Relaxed structures: R-3 MnTiO3(10-14) on P21/m ZrS3(001)

1 cell of MnTiO3(10-14) on 2 of ZrS3(001), with [1-210] along [100]; the film is strained by +0.6% and −3.7% in the plane and +1.7% along its normal. The learned potential PET-MAD placed the film on the substrate, for up to three pairs of terminations. DFT then relaxed up to 6 Å on each side of the interface, with the rest of the substrate held and the rest of the film rigid, and the same atoms of each slab alone.

The interface (14 Mn, 42 O, 36 S, 14 Ti and 12 Zr atoms), relaxed in r2SCAN+rVV10:
118
Lattice="0 5.1429 0 -7.2734 0 0 0 0 60.48" pbc="T T F"
S -6.37 1.978 7.888
S -2.734 1.978 7.888
S -6.364 5.057 7.881
S -2.727 5.057 7.881
Zr -4.548 0.947 9.457
Zr -0.911 0.947 9.457
S -4.546 3.519 10.369
S -0.909 3.519 10.369
S -6.365 0.942 11.321
S -2.728 0.942 11.321
Zr -6.364 3.515 12.232
Zr -2.728 3.515 12.232
S -4.546 2.474 13.792
S -0.909 2.474 13.792
S -4.546 4.537 13.812
S -0.909 4.537 13.812
S -6.364 1.086 16.832
S -2.728 1.086 16.832
S -6.364 3.149 16.852
S -2.728 3.149 16.852
Zr -4.546 2.108 18.412
Zr -0.909 2.108 18.412
S -4.546 4.681 19.309
S -0.909 4.681 19.309
S -6.364 2.108 20.282
S -2.728 2.108 20.282
Zr -6.364 4.681 21.179
Zr -2.728 4.681 21.179
S -4.546 3.64 22.739
S -0.909 3.64 22.739
S -4.546 0.56 22.758
S -0.909 0.56 22.758
S -6.364 2.251 25.778
S -2.728 2.251 25.778
S -6.364 4.315 25.798
S -2.728 4.315 25.798
Zr -4.546 3.274 27.358
Zr -0.909 3.274 27.358
S -4.529 0.709 28.246
S -0.92 0.693 28.247
S -6.358 3.271 29.216
S -2.73 3.285 29.232
Zr -6.352 0.69 30.093
Zr -2.725 0.723 30.134
S -0.839 1.835 31.531
S -4.553 1.72 31.714
S -4.572 4.791 31.688
S -0.925 4.926 31.772
O -2.187 2.979 33.716
O -6.753 3.841 34.331
O -3.094 0.216 34.373
Ti -1.248 4.356 34.617
Mn -4.845 4.45 34.666
Ti -2.634 1.859 35.044
O -0.83 1.017 35.243
Mn -6.387 2.018 35.159
O -4.394 2.577 35.431
O -1.693 3.487 36.169
O -5.47 0.342 36.396
O -2.84 1.239 37.084
O -6.389 2.807 37.175
Ti -4.539 1.93 37.415
Mn -0.907 1.93 37.538
Mn -2.374 4.514 37.837
Ti -5.97 4.507 37.897
O -4.157 3.606 38.167
O -0.4 0.053 38.267
O -5.07 0.928 38.911
O -1.537 2.95 39.235
O -6.17 3.792 39.888
O -2.448 0.281 39.978
Ti -0.601 4.51 40.247
Mn -4.237 4.522 40.311
Mn -5.691 1.939 40.658
Ti -2.053 1.952 40.721
O -0.209 1.04 40.989
O -3.76 2.67 41.081
O -1.119 3.507 41.746
O -4.866 0.384 42.033
O -2.227 1.221 42.699
O -5.779 2.853 42.789
Ti -3.932 1.938 43.058
Mn -0.294 1.951 43.122
Ti -5.384 4.523 43.532
Mn -1.749 4.51 43.469
O -3.54 3.612 43.8
O -7.091 0.098 43.891
O -4.45 0.935 44.556
O -0.923 2.956 44.844
O -5.558 3.792 45.509
O -1.836 0.281 45.599
Ti -7.263 4.51 45.868
Mn -3.625 4.522 45.933
Mn -5.08 1.939 46.279
Ti -1.442 1.952 46.343
O -6.871 1.04 46.611
O -3.148 2.67 46.702
O -0.508 3.507 47.367
O -4.267 0.4 47.566
O -1.641 1.244 48.29
O -5.185 2.834 48.346
Mn -6.97 1.949 48.626
Ti -3.329 1.968 48.626
Ti -4.831 4.542 49.049
Mn -1.113 4.545 49.028
O -2.931 3.666 49.309
O -6.487 0.116 49.38
O -3.865 0.945 50.098
O -0.353 2.98 50.251
O -4.938 3.914 51.071
O -1.248 0.274 51.15
Mn -2.945 4.395 51.202
Ti -6.714 4.616 51.466
Mn -4.559 2.055 51.626
Ti -0.852 2.11 51.768
O -6.256 1.114 52.116
O -2.611 2.59 52.076
O -7.27 3.486 52.746

The strained slab of R-3 MnTiO3(10-14) alone (14 Mn, 42 O and 14 Ti atoms), relaxed in r2SCAN+rVV10:
70
Lattice="0 5.1429 0 -7.2734 0 0 0 0 32" pbc="T T F"
O -2.105 2.96 6.401
O -6.75 3.888 7.043
O -3.092 0.198 7.055
Ti -1.256 4.346 7.351
Mn -4.844 4.467 7.444
Ti -2.626 1.851 7.714
Mn -6.406 2.047 7.88
O -0.84 1.017 7.985
O -4.389 2.569 8.127
O -1.709 3.48 8.884
O -5.481 0.355 9.131
O -2.852 1.228 9.787
O -6.397 2.811 9.888
Ti -4.54 1.922 10.126
Mn -0.918 1.919 10.243
Ti -5.983 4.501 10.623
Mn -2.389 4.513 10.556
O -4.168 3.602 10.883
O -0.413 0.05 10.981
O -5.077 0.93 11.63
O -1.551 2.947 11.938
O -6.189 3.792 12.59
O -2.467 0.281 12.68
Ti -0.62 4.51 12.949
Mn -4.256 4.522 13.014
Mn -5.71 1.939 13.36
Ti -2.072 1.952 13.423
O -0.228 1.04 13.692
O -3.779 2.67 13.783
O -1.138 3.507 14.448
O -4.885 0.384 14.736
O -2.246 1.221 15.401
O -5.798 2.853 15.491
Ti -3.951 1.938 15.76
Mn -0.313 1.951 15.824
Ti -5.403 4.523 16.234
Mn -1.768 4.51 16.171
O -3.559 3.612 16.503
O -7.11 0.098 16.594
O -4.469 0.935 17.259
O -0.942 2.956 17.546
O -5.577 3.792 18.212
O -1.855 0.281 18.302
Mn -3.644 4.522 18.635
Ti -0.008 4.51 18.57
Mn -5.098 1.939 18.982
Ti -1.461 1.952 19.045
O -6.89 1.04 19.313
O -3.167 2.67 19.404
O -0.527 3.507 20.069
O -4.286 0.4 20.268
O -1.66 1.244 20.992
O -5.204 2.834 21.048
Mn -6.989 1.949 21.328
Ti -3.348 1.968 21.329
Mn -1.132 4.545 21.73
Ti -4.85 4.542 21.752
O -2.95 3.666 22.011
O -6.506 0.116 22.082
O -3.884 0.945 22.8
O -0.372 2.98 22.954
O -4.957 3.914 23.773
O -1.267 0.274 23.853
Mn -2.964 4.395 23.904
Ti -6.733 4.616 24.169
Mn -4.578 2.055 24.328
Ti -0.871 2.11 24.47
O -6.275 1.114 24.819
O -2.63 2.59 24.778
O -0.015 3.486 25.448
